Relaxed structures from a DFT study of the etch step *RhBr2 + *Br → RhBr3(g) (the Rh is an adatom, and takes Br from the terrace) on Rh(111) with 1.0 Br per nm² on its terrace

They can include metastable forms and reference structures, such as a clean host or a free molecule. Learned potentials proposed many of the starting structures, and made any amorphous part.

A slab (3 Br and 65 Rh atoms), relaxed in r2SCAN+rVV10 with the first 32 atoms held:
68
Lattice="10.7142 0 0 -5.3571 9.2788 0 0 0 22.5" pbc="T T F"
Rh 0 1.546 6
Rh 2.679 1.546 6
Rh 5.357 1.546 6
Rh 8.036 1.546 6
Rh -1.339 3.866 6
Rh 1.339 3.866 6
Rh 4.018 3.866 6
Rh 6.696 3.866 6
Rh -2.679 6.186 6
Rh 0 6.186 6
Rh 2.679 6.186 6
Rh 5.357 6.186 6
Rh -4.018 8.506 6
Rh -1.339 8.506 6
Rh 1.339 8.506 6
Rh 4.018 8.506 6
Rh 1.339 0.773 8.187
Rh 4.018 0.773 8.187
Rh 6.696 0.773 8.187
Rh 9.375 0.773 8.187
Rh 0 3.093 8.187
Rh 2.679 3.093 8.187
Rh 5.357 3.093 8.187
Rh 8.036 3.093 8.187
Rh -1.339 5.413 8.187
Rh 1.339 5.413 8.187
Rh 4.018 5.413 8.187
Rh 6.696 5.413 8.187
Rh -2.679 7.732 8.187
Rh 0 7.732 8.187
Rh 2.679 7.732 8.187
Rh 5.357 7.732 8.187
Rh -0.004 0.009 10.331
Rh 2.671 0.002 10.324
Rh 5.358 0.006 10.325
Rh 8.035 0.008 10.333
Rh -1.342 2.323 10.334
Rh 4.02 2.329 10.331
Rh -0.002 4.64 10.336
Rh 2.681 4.638 10.321
Rh 5.357 4.636 10.329
Rh 8.029 4.634 10.346
Rh -1.338 6.948 10.344
Rh 1.343 6.957 10.338
Rh 6.682 6.954 10.341
Rh 1.324 2.334 10.384
Rh 6.709 2.327 10.378
Rh 4.008 6.975 10.366
Rh 2.693 1.531 12.484
Rh 5.337 1.534 12.484
Rh 0.038 1.563 12.525
Rh 7.996 1.562 12.521
Rh 4.011 3.827 12.493
Rh -1.346 3.899 12.481
Rh 1.329 3.853 12.531
Rh -2.688 6.204 12.489
Rh -0.025 6.215 12.505
Rh 2.716 6.212 12.514
Rh 5.351 6.21 12.509
Rh -3.99 8.496 12.481
Rh -1.346 8.511 12.483
Rh 1.302 8.512 12.479
Rh 4.02 8.497 12.521
Rh 6.703 3.871 12.563
Br 9.376 0.786 14.525
Rh 4.182 5.195 14.565
Br 1.692 5.216 14.694
Br 6.398 4.335 15.005

A slab (3 Br and 65 Rh atoms, net moment 2.5 μB), relaxed in r2SCAN+rVV10 with the first 32 atoms held:
68
Lattice="10.7142 0 0 -5.3571 9.2788 0 0 0 22.5" pbc="T T F"
Rh 0 1.546 6
Rh 2.679 1.546 6
Rh 5.357 1.546 6
Rh 8.036 1.546 6
Rh -1.339 3.866 6
Rh 1.339 3.866 6
Rh 4.018 3.866 6
Rh 6.696 3.866 6
Rh -2.679 6.186 6
Rh 0 6.186 6
Rh 2.679 6.186 6
Rh 5.357 6.186 6
Rh -4.018 8.506 6
Rh -1.339 8.506 6
Rh 1.339 8.506 6
Rh 4.018 8.506 6
Rh 1.339 0.773 8.187
Rh 4.018 0.773 8.187
Rh 6.696 0.773 8.187
Rh 9.375 0.773 8.187
Rh 0 3.093 8.187
Rh 2.679 3.093 8.187
Rh 5.357 3.093 8.187
Rh 8.036 3.093 8.187
Rh -1.339 5.413 8.187
Rh 1.339 5.413 8.187
Rh 4.018 5.413 8.187
Rh 6.696 5.413 8.187
Rh -2.679 7.732 8.187
Rh 0 7.732 8.187
Rh 2.679 7.732 8.187
Rh 5.357 7.732 8.187
Rh -0.004 0.01 10.335
Rh 2.671 0.002 10.331
Rh 5.358 0.006 10.334
Rh 8.033 0.008 10.338
Rh -1.342 2.324 10.338
Rh 4.019 2.328 10.336
Rh -0.003 4.64 10.342
Rh 2.68 4.638 10.325
Rh 5.358 4.636 10.332
Rh 1.341 6.957 10.343
Rh 6.683 6.955 10.346
Rh 1.324 2.333 10.389
Rh 6.71 2.327 10.383
Rh 8.03 4.635 10.351
Rh -1.338 6.949 10.351
Rh 4.007 6.976 10.372
Rh 2.693 1.533 12.489
Rh 5.337 1.536 12.491
Rh 0.038 1.564 12.528
Rh 7.997 1.562 12.524
Rh 4.012 3.828 12.496
Rh -1.345 3.897 12.488
Rh 1.331 3.853 12.533
Rh -2.688 6.204 12.496
Rh -0.025 6.214 12.509
Rh 2.715 6.209 12.519
Rh 5.352 6.209 12.511
Rh -3.992 8.497 12.488
Rh -1.346 8.512 12.493
Rh 1.303 8.512 12.487
Rh 4.021 8.496 12.524
Rh 6.702 3.871 12.566
Br 9.376 0.787 14.532
Rh 4.188 5.196 14.568
Br 1.699 5.208 14.705
Br 6.407 4.342 15.008

A slab (3 Br and 65 Rh atoms), relaxed in r2SCAN+rVV10 with the first 32 atoms held:
68
Lattice="10.7142 0 0 -5.3571 9.2788 0 0 0 22.5" pbc="T T F"
Rh 0 1.546 6
Rh 2.679 1.546 6
Rh 5.357 1.546 6
Rh 8.036 1.546 6
Rh -1.339 3.866 6
Rh 1.339 3.866 6
Rh 4.018 3.866 6
Rh 6.696 3.866 6
Rh -2.679 6.186 6
Rh 0 6.186 6
Rh 2.679 6.186 6
Rh 5.357 6.186 6
Rh -4.018 8.506 6
Rh -1.339 8.506 6
Rh 1.339 8.506 6
Rh 4.018 8.506 6
Rh 1.339 0.773 8.187
Rh 4.018 0.773 8.187
Rh 6.696 0.773 8.187
Rh 9.375 0.773 8.187
Rh 0 3.093 8.187
Rh 2.679 3.093 8.187
Rh 5.357 3.093 8.187
Rh 8.036 3.093 8.187
Rh -1.339 5.413 8.187
Rh 1.339 5.413 8.187
Rh 4.018 5.413 8.187
Rh 6.696 5.413 8.187
Rh -2.679 7.732 8.187
Rh 0 7.732 8.187
Rh 2.679 7.732 8.187
Rh 5.357 7.732 8.187
Rh 0.001 0.005 10.326
Rh 2.677 0.003 10.328
Rh 5.353 0.007 10.33
Rh 8.029 0.005 10.329
Rh -1.342 2.326 10.323
Rh 4.02 2.326 10.344
Rh -0.001 4.641 10.332
Rh 2.681 4.638 10.323
Rh 5.356 4.636 10.331
Rh 8.028 4.636 10.345
Rh 1.342 6.958 10.337
Rh 4.008 6.957 10.341
Rh 6.684 6.954 10.341
Rh 1.353 2.333 10.383
Rh 6.682 2.328 10.379
Rh -1.337 6.965 10.375
Rh -0.015 1.545 12.487
Rh 8.049 1.545 12.487
Rh 2.638 1.551 12.52
Rh 5.39 1.556 12.518
Rh 1.312 3.848 12.528
Rh -1.347 3.863 12.48
Rh 4.012 3.865 12.487
Rh -2.692 6.194 12.488
Rh -0.015 6.198 12.506
Rh 2.721 6.228 12.513
Rh 5.345 6.222 12.509
Rh -4.049 8.498 12.481
Rh -1.347 8.466 12.522
Rh 1.362 8.514 12.479
Rh 4.019 8.544 12.493
Rh 6.718 3.869 12.567
Br 4.012 0.75 14.517
Rh 4.153 5.218 14.567
Br 1.655 5.222 14.69
Br 6.378 4.372 15

A slab (3 Br and 65 Rh atoms), relaxed in r2SCAN+rVV10 with the first 32 atoms held:
68
Lattice="10.7142 0 0 -5.3571 9.2788 0 0 0 22.5" pbc="T T F"
Rh 0 1.546 6
Rh 2.679 1.546 6
Rh 5.357 1.546 6
Rh 8.036 1.546 6
Rh -1.339 3.866 6
Rh 1.339 3.866 6
Rh 4.018 3.866 6
Rh 6.696 3.866 6
Rh -2.679 6.186 6
Rh 0 6.186 6
Rh 2.679 6.186 6
Rh 5.357 6.186 6
Rh -4.018 8.506 6
Rh -1.339 8.506 6
Rh 1.339 8.506 6
Rh 4.018 8.506 6
Rh 1.339 0.773 8.187
Rh 4.018 0.773 8.187
Rh 6.696 0.773 8.187
Rh 9.375 0.773 8.187
Rh 0 3.093 8.187
Rh 2.679 3.093 8.187
Rh 5.357 3.093 8.187
Rh 8.036 3.093 8.187
Rh -1.339 5.413 8.187
Rh 1.339 5.413 8.187
Rh 4.018 5.413 8.187
Rh 6.696 5.413 8.187
Rh -2.679 7.732 8.187
Rh 0 7.732 8.187
Rh 2.679 7.732 8.187
Rh 5.357 7.732 8.187
Rh 5.357 0 10.326
Rh 6.694 2.324 10.324
Rh 0.006 4.634 10.338
Rh 2.673 4.64 10.315
Rh 5.346 4.641 10.348
Rh 8.035 4.632 10.331
Rh -1.327 6.951 10.348
Rh 1.335 6.95 10.345
Rh 4.024 6.951 10.347
Rh -5.353 9.277 10.329
Rh -2.679 9.278 10.328
Rh 2.684 9.273 10.325
Rh -1.324 2.315 10.359
Rh 1.338 2.33 10.356
Rh 3.997 2.319 10.363
Rh 6.689 6.964 10.368
Rh 2.722 1.542 12.522
Rh 5.369 1.544 12.486
Rh 8.018 1.547 12.486
Rh -0.046 1.554 12.518
Rh 4.038 3.839 12.509
Rh 6.699 3.848 12.49
Rh -1.369 3.86 12.498
Rh 1.364 3.868 12.541
Rh -2.671 6.182 12.476
Rh -0.024 6.192 12.543
Rh 2.678 6.25 12.478
Rh -4.006 8.472 12.51
Rh -1.306 8.497 12.481
Rh 1.337 8.528 12.483
Rh 3.99 8.515 12.484
Rh 5.382 6.184 12.555
Br 1.331 0.746 14.518
Rh 2.986 4.907 14.542
Br 0.499 4.908 14.728
Br 5.158 5.847 15.027

A slab (3 Br and 65 Rh atoms, net moment 2.2 μB), relaxed in r2SCAN+rVV10 with the first 32 atoms held:
68
Lattice="10.7142 0 0 -5.3571 9.2788 0 0 0 22.5" pbc="T T F"
Rh 0 1.546 6
Rh 2.679 1.546 6
Rh 5.357 1.546 6
Rh 8.036 1.546 6
Rh -1.339 3.866 6
Rh 1.339 3.866 6
Rh 4.018 3.866 6
Rh 6.696 3.866 6
Rh -2.679 6.186 6
Rh 0 6.186 6
Rh 2.679 6.186 6
Rh 5.357 6.186 6
Rh -4.018 8.506 6
Rh -1.339 8.506 6
Rh 1.339 8.506 6
Rh 4.018 8.506 6
Rh 1.339 0.773 8.187
Rh 4.018 0.773 8.187
Rh 6.696 0.773 8.187
Rh 9.375 0.773 8.187
Rh 0 3.093 8.187
Rh 2.679 3.093 8.187
Rh 5.357 3.093 8.187
Rh 8.036 3.093 8.187
Rh -1.339 5.413 8.187
Rh 1.339 5.413 8.187
Rh 4.018 5.413 8.187
Rh 6.696 5.413 8.187
Rh -2.679 7.732 8.187
Rh 0 7.732 8.187
Rh 2.679 7.732 8.187
Rh 5.357 7.732 8.187
Rh 5.357 -0.001 10.334
Rh 6.693 2.323 10.332
Rh 0.005 4.634 10.342
Rh 2.672 4.64 10.318
Rh 8.035 4.632 10.337
Rh 1.335 6.95 10.349
Rh -5.354 9.277 10.334
Rh -2.679 9.277 10.333
Rh 2.683 9.273 10.334
Rh -1.325 2.315 10.364
Rh 1.337 2.33 10.36
Rh 3.997 2.318 10.368
Rh 5.346 4.64 10.352
Rh -1.328 6.951 10.354
Rh 4.023 6.952 10.352
Rh 6.689 6.964 10.374
Rh 2.72 1.542 12.525
Rh 5.368 1.544 12.494
Rh 8.018 1.547 12.493
Rh -0.045 1.553 12.521
Rh 4.037 3.841 12.511
Rh 6.697 3.849 12.496
Rh -1.368 3.859 12.502
Rh 1.363 3.868 12.543
Rh -2.672 6.181 12.484
Rh -0.024 6.192 12.547
Rh 2.678 6.248 12.48
Rh -4.006 8.471 12.515
Rh -1.308 8.498 12.489
Rh 1.337 8.525 12.492
Rh 3.992 8.514 12.491
Rh 5.382 6.184 12.557
Br 1.331 0.746 14.526
Rh 2.984 4.908 14.546
Br 0.501 4.914 14.738
Br 5.161 5.838 15.029

A slab (3 Br and 65 Rh atoms, net moment 2.6 μB), relaxed in r2SCAN+rVV10 with the first 32 atoms held:
68
Lattice="10.7142 0 0 -5.3571 9.2788 0 0 0 22.5" pbc="T T F"
Rh 0 1.546 6
Rh 2.679 1.546 6
Rh 5.357 1.546 6
Rh 8.036 1.546 6
Rh -1.339 3.866 6
Rh 1.339 3.866 6
Rh 4.018 3.866 6
Rh 6.696 3.866 6
Rh -2.679 6.186 6
Rh 0 6.186 6
Rh 2.679 6.186 6
Rh 5.357 6.186 6
Rh -4.018 8.506 6
Rh -1.339 8.506 6
Rh 1.339 8.506 6
Rh 4.018 8.506 6
Rh 1.339 0.773 8.187
Rh 4.018 0.773 8.187
Rh 6.696 0.773 8.187
Rh 9.375 0.773 8.187
Rh 0 3.093 8.187
Rh 2.679 3.093 8.187
Rh 5.357 3.093 8.187
Rh 8.036 3.093 8.187
Rh -1.339 5.413 8.187
Rh 1.339 5.413 8.187
Rh 4.018 5.413 8.187
Rh 6.696 5.413 8.187
Rh -2.679 7.732 8.187
Rh 0 7.732 8.187
Rh 2.679 7.732 8.187
Rh 5.357 7.732 8.187
Rh 0 0.006 10.333
Rh 2.676 0.003 10.333
Rh 5.354 0.008 10.336
Rh 8.03 0.005 10.337
Rh -1.342 2.326 10.329
Rh 4.019 2.326 10.347
Rh -0.001 4.641 10.337
Rh 2.681 4.639 10.327
Rh 5.356 4.636 10.334
Rh 8.028 4.637 10.349
Rh 1.341 6.959 10.342
Rh 4.008 6.958 10.345
Rh 6.685 6.955 10.345
Rh 1.353 2.333 10.389
Rh 6.682 2.328 10.384
Rh -1.337 6.965 10.382
Rh -0.015 1.546 12.495
Rh 8.049 1.546 12.494
Rh 2.64 1.551 12.522
Rh 5.388 1.556 12.521
Rh 1.313 3.85 12.532
Rh -1.346 3.863 12.486
Rh 4.013 3.863 12.491
Rh -2.693 6.193 12.495
Rh -0.016 6.197 12.509
Rh 2.72 6.226 12.517
Rh 5.344 6.222 12.512
Rh -4.047 8.498 12.488
Rh -1.347 8.466 12.526
Rh 1.359 8.513 12.487
Rh 4.019 8.542 12.501
Rh 6.718 3.869 12.569
Br 4.012 0.75 14.525
Rh 4.159 5.216 14.573
Br 1.668 5.211 14.702
Br 6.394 4.392 14.999

A molecule (3 Br and 1 Rh atoms), relaxed in r2SCAN+rVV10:
4
pbc="F F F"
Rh -0.006 0.067 -0.585
Br 1.884 1.014 0.295
Br -1.835 1.08 0.349
Br -0.042 -2.161 -0.058

A molecule (3 Br and 1 Rh atoms, net moment 2 μB), relaxed in r2SCAN+rVV10:
4
pbc="F F F"
Rh 0.152 0.248 -0.038
Br 2.358 -0.441 -0.084
Br -1.462 1.899 -0.132
Br -1.047 -1.706 0.254

A slab (3 Br and 65 Rh atoms, net moment 2.2 μB), relaxed in r2SCAN+rVV10 with the first 32 atoms held:
68
Lattice="10.7142 0 0 -5.3571 9.2788 0 0 0 22.5" pbc="T T F"
Rh 0 1.546 6
Rh 2.679 1.546 6
Rh 5.357 1.546 6
Rh 8.036 1.546 6
Rh -1.339 3.866 6
Rh 1.339 3.866 6
Rh 4.018 3.866 6
Rh 6.696 3.866 6
Rh -2.679 6.186 6
Rh 0 6.186 6
Rh 2.679 6.186 6
Rh 5.357 6.186 6
Rh -4.018 8.506 6
Rh -1.339 8.506 6
Rh 1.339 8.506 6
Rh 4.018 8.506 6
Rh 1.339 0.773 8.187
Rh 4.018 0.773 8.187
Rh 6.696 0.773 8.187
Rh 9.375 0.773 8.187
Rh 0 3.093 8.187
Rh 2.679 3.093 8.187
Rh 5.357 3.093 8.187
Rh 8.036 3.093 8.187
Rh -1.339 5.413 8.187
Rh 1.339 5.413 8.187
Rh 4.018 5.413 8.187
Rh 6.696 5.413 8.187
Rh -2.679 7.732 8.187
Rh 0 7.732 8.187
Rh 2.679 7.732 8.187
Rh 5.357 7.732 8.187
Rh 2.67 0.001 10.337
Rh 5.366 0.006 10.338
Rh -1.341 2.323 10.337
Rh 4.021 2.321 10.334
Rh -0.002 4.64 10.345
Rh 2.68 4.633 10.33
Rh 5.354 4.633 10.339
Rh 1.341 6.957 10.335
Rh 4.007 6.961 10.341
Rh 6.688 6.955 10.337
Rh 8.047 0 10.364
Rh 10.706 0.002 10.352
Rh 1.337 2.335 10.365
Rh 6.7 2.332 10.364
Rh 8.028 4.635 10.355
Rh -1.334 6.946 10.361
Rh 2.688 1.539 12.494
Rh 5.344 1.543 12.496
Rh 0.004 1.552 12.495
Rh 8.034 1.551 12.497
Rh 1.322 3.832 12.535
Rh 4.014 3.844 12.528
Rh -1.351 3.864 12.494
Rh -2.68 6.204 12.495
Rh -0.02 6.213 12.526
Rh 2.708 6.209 12.471
Rh 5.357 6.199 12.463
Rh -4 8.516 12.493
Rh -1.342 8.516 12.496
Rh 1.321 8.528 12.491
Rh 6.703 3.861 12.583
Rh 4.023 8.532 12.589
Rh 4.118 5.413 14.567
Br 1.561 5.188 14.652
Br 6.323 4.415 14.973
Br 4.252 7.967 14.994

A slab (3 Br and 65 Rh atoms, net moment 1.8 μB), relaxed in r2SCAN+rVV10 with the first 32 atoms held:
68
Lattice="10.7142 0 0 -5.3571 9.2788 0 0 0 22.5" pbc="T T F"
Rh 0 1.546 6
Rh 2.679 1.546 6
Rh 5.357 1.546 6
Rh 8.036 1.546 6
Rh -1.339 3.866 6
Rh 1.339 3.866 6
Rh 4.018 3.866 6
Rh 6.696 3.866 6
Rh -2.679 6.186 6
Rh 0 6.186 6
Rh 2.679 6.186 6
Rh 5.357 6.186 6
Rh -4.018 8.506 6
Rh -1.339 8.506 6
Rh 1.339 8.506 6
Rh 4.018 8.506 6
Rh 1.339 0.773 8.187
Rh 4.018 0.773 8.187
Rh 6.696 0.773 8.187
Rh 9.375 0.773 8.187
Rh 0 3.093 8.187
Rh 2.679 3.093 8.187
Rh 5.357 3.093 8.187
Rh 8.036 3.093 8.187
Rh -1.339 5.413 8.187
Rh 1.339 5.413 8.187
Rh 4.018 5.413 8.187
Rh 6.696 5.413 8.187
Rh -2.679 7.732 8.187
Rh 0 7.732 8.187
Rh 2.679 7.732 8.187
Rh 5.357 7.732 8.187
Rh 0.001 0.003 10.338
Rh 5.362 0.005 10.343
Rh -1.334 2.324 10.338
Rh 4.02 2.326 10.336
Rh 6.692 2.322 10.343
Rh -2.677 4.64 10.337
Rh 2.678 4.635 10.311
Rh 1.34 6.953 10.343
Rh 4.024 6.953 10.343
Rh 2.68 9.273 10.345
Rh 2.678 0.007 10.356
Rh 1.349 2.324 10.354
Rh 0.01 4.645 10.356
Rh 5.349 4.644 10.365
Rh -1.33 6.953 10.356
Rh 6.687 6.953 10.361
Rh 2.682 6.2 12.445
Rh -0.014 1.545 12.496
Rh 2.677 1.519 12.545
Rh 5.378 1.535 12.511
Rh 8.041 1.548 12.494
Rh 1.297 3.849 12.529
Rh -1.347 3.856 12.499
Rh 4.032 3.868 12.508
Rh 6.722 3.861 12.493
Rh -2.68 6.183 12.494
Rh -4.017 8.513 12.493
Rh -1.347 8.498 12.485
Rh 1.35 8.511 12.503
Rh 4.017 8.52 12.5
Rh -0.018 6.201 12.568
Rh 5.369 6.202 12.588
Rh 2.558 4.844 14.548
Br 3.55 2.508 14.7
Br 4.761 6.196 14.996
Br 0.628 6.293 14.966

A slab (3 Br and 65 Rh atoms, net moment 2.6 μB), relaxed in r2SCAN+rVV10 with the first 32 atoms held:
68
Lattice="10.7142 0 0 -5.3571 9.2788 0 0 0 22.5" pbc="T T F"
Rh 0 1.546 6
Rh 2.679 1.546 6
Rh 5.357 1.546 6
Rh 8.036 1.546 6
Rh -1.339 3.866 6
Rh 1.339 3.866 6
Rh 4.018 3.866 6
Rh 6.696 3.866 6
Rh -2.679 6.186 6
Rh 0 6.186 6
Rh 2.679 6.186 6
Rh 5.357 6.186 6
Rh -4.018 8.506 6
Rh -1.339 8.506 6
Rh 1.339 8.506 6
Rh 4.018 8.506 6
Rh 1.339 0.773 8.187
Rh 4.018 0.773 8.187
Rh 6.696 0.773 8.187
Rh 9.375 0.773 8.187
Rh 0 3.093 8.187
Rh 2.679 3.093 8.187
Rh 5.357 3.093 8.187
Rh 8.036 3.093 8.187
Rh -1.339 5.413 8.187
Rh 1.339 5.413 8.187
Rh 4.018 5.413 8.187
Rh 6.696 5.413 8.187
Rh -2.679 7.732 8.187
Rh 0 7.732 8.187
Rh 2.679 7.732 8.187
Rh 5.357 7.732 8.187
Rh 2.676 0.013 10.345
Rh 5.356 0.007 10.348
Rh 8.029 -0.001 10.33
Rh 1.336 2.329 10.345
Rh 4.02 2.322 10.333
Rh 9.368 2.322 10.337
Rh 0.002 4.638 10.343
Rh 2.68 4.638 10.327
Rh 5.352 4.635 10.347
Rh 8.028 4.638 10.335
Rh 1.337 6.959 10.338
Rh 6.692 6.959 10.333
Rh 5.352 9.276 10.333
Rh 6.682 2.327 10.384
Rh 4.013 6.941 10.389
Rh -1.343 6.954 10.382
Rh -0.03 1.527 12.501
Rh 2.641 1.54 12.512
Rh 8.042 1.535 12.494
Rh -1.336 3.845 12.486
Rh 1.326 3.81 12.516
Rh 6.703 3.834 12.52
Rh 4.017 3.871 12.49
Rh -2.649 6.212 12.526
Rh -0.018 6.194 12.51
Rh 2.68 6.217 12.532
Rh 5.334 6.217 12.523
Rh -4.026 8.534 12.488
Rh -1.352 8.515 12.495
Rh 1.339 8.513 12.485
Rh 4.011 8.519 12.495
Rh 5.365 1.527 12.568
Br 6.714 5.428 14.525
Rh 2.919 3.071 14.574
Br 1.673 5.227 14.699
Br 4.745 1.542 14.996
